Relaxed crystal structures

C6O2N4F6 (P21/c), relaxed in r2SCAN+rVV10:
{"group": "P2_1/c", "cell": {"a": 10.727, "b": 4.582, "c": 8.67, "beta": 102.3}, "sites": [["C", "4e", 0.0486, 0.043, 0.0676], ["C", "4e", 0.2108, 0.0404, 0.2429], ["C", "4e", 0.3375, 0.5106, 0.8542], ["O", "4e", 0.1435, 0.272, 0.2702], ["N", "4e", 0.0339, 0.2729, 0.1517], ["N", "4e", 0.1596, 0.6092, 0.6198], ["F", "4e", 0.3376, 0.1072, 0.4952], ["F", "4e", 0.3619, 0.7051, 0.3722], ["F", "4e", 0.4315, 0.1133, 0.2975]]}

C12N2F10 (C2/c), relaxed in r2SCAN+rVV10:
{"group": "C2/c", "cell": {"a": 16.554, "b": 7.458, "c": 8.677, "beta": 97.1}, "sites": [["C", "8f", 0.0777, 0.2181, 0.3687], ["C", "8f", 0.0957, 0.3903, 0.3228], ["C", "8f", 0.1093, 0.071, 0.2983], ["C", "8f", 0.1464, 0.4135, 0.2094], ["C", "8f", 0.1604, 0.0955, 0.1856], ["C", "8f", 0.1813, 0.2681, 0.1382], ["N", "8f", 0.2326, 0.3149, 0.0297], ["F", "8f", 0.0301, 0.1937, 0.4788], ["F", "8f", 0.0634, 0.4695, 0.8872], ["F", "8f", 0.0902, 0.0934, 0.8404], ["F", "8f", 0.163, 0.4199, 0.6696], ["F", "8f", 0.1885, 0.0514, 0.6241]]}

C6O2F4 (P21/c), relaxed in r2SCAN+rVV10:
{"group": "P2_1/c", "cell": {"a": 6.542, "b": 5.161, "c": 8.63, "beta": 109.07}, "sites": [["C", "4e", 0.0569, 0.2234, 0.1048], ["C", "4e", 0.1696, 0.6681, 0.494], ["C", "4e", 0.2228, 0.0386, 0.0931], ["O", "4e", 0.1041, 0.0833, 0.6901], ["F", "4e", 0.3139, 0.6664, 0.9768], ["F", "4e", 0.4237, 0.0916, 0.1819]]}

C6ON4 (P21/c), relaxed in r2SCAN+rVV10:
{"group": "P2_1/c", "cell": {"a": 9.422, "b": 5.87, "c": 12.031, "beta": 112.84}, "sites": [["C", "4e", 0.0851, 0.1856, 0.3613], ["C", "4e", 0.2237, 0.0518, 0.393], ["C", "4e", 0.2314, 0.6588, 0.957], ["C", "4e", 0.2394, 0.2041, 0.2018], ["C", "4e", 0.3049, 0.0603, 0.3066], ["C", "4e", 0.3838, 0.643, 0.7948], ["O", "4e", 0.3642, 0.1726, 0.4205], ["N", "4e", 0.0264, 0.7086, 0.673], ["N", "4e", 0.1817, 0.1775, 0.6204], ["N", "4e", 0.2422, 0.6676, 0.5042], ["N", "4e", 0.4447, 0.69, 0.2894]]}

C6N16 (P63/m), relaxed in r2SCAN+rVV10:
{"group": "P6_3/m", "cell": {"a": 10.253, "c": 5.78}, "sites": [["C", "6h", 0.0592, 0.4389, 0.25], ["C", "6h", 0.2105, 0.6906, 0.25], ["N", "2c", "1/3", "2/3", 0.25], ["N", "6h", 0.0712, 0.5741, 0.25], ["N", "6h", 0.1696, 0.4055, 0.25], ["N", "6h", 0.1997, 0.1265, 0.25], ["N", "6h", 0.2928, 0.0993, 0.25], ["N", "6h", 0.4085, 0.088, 0.25]]}
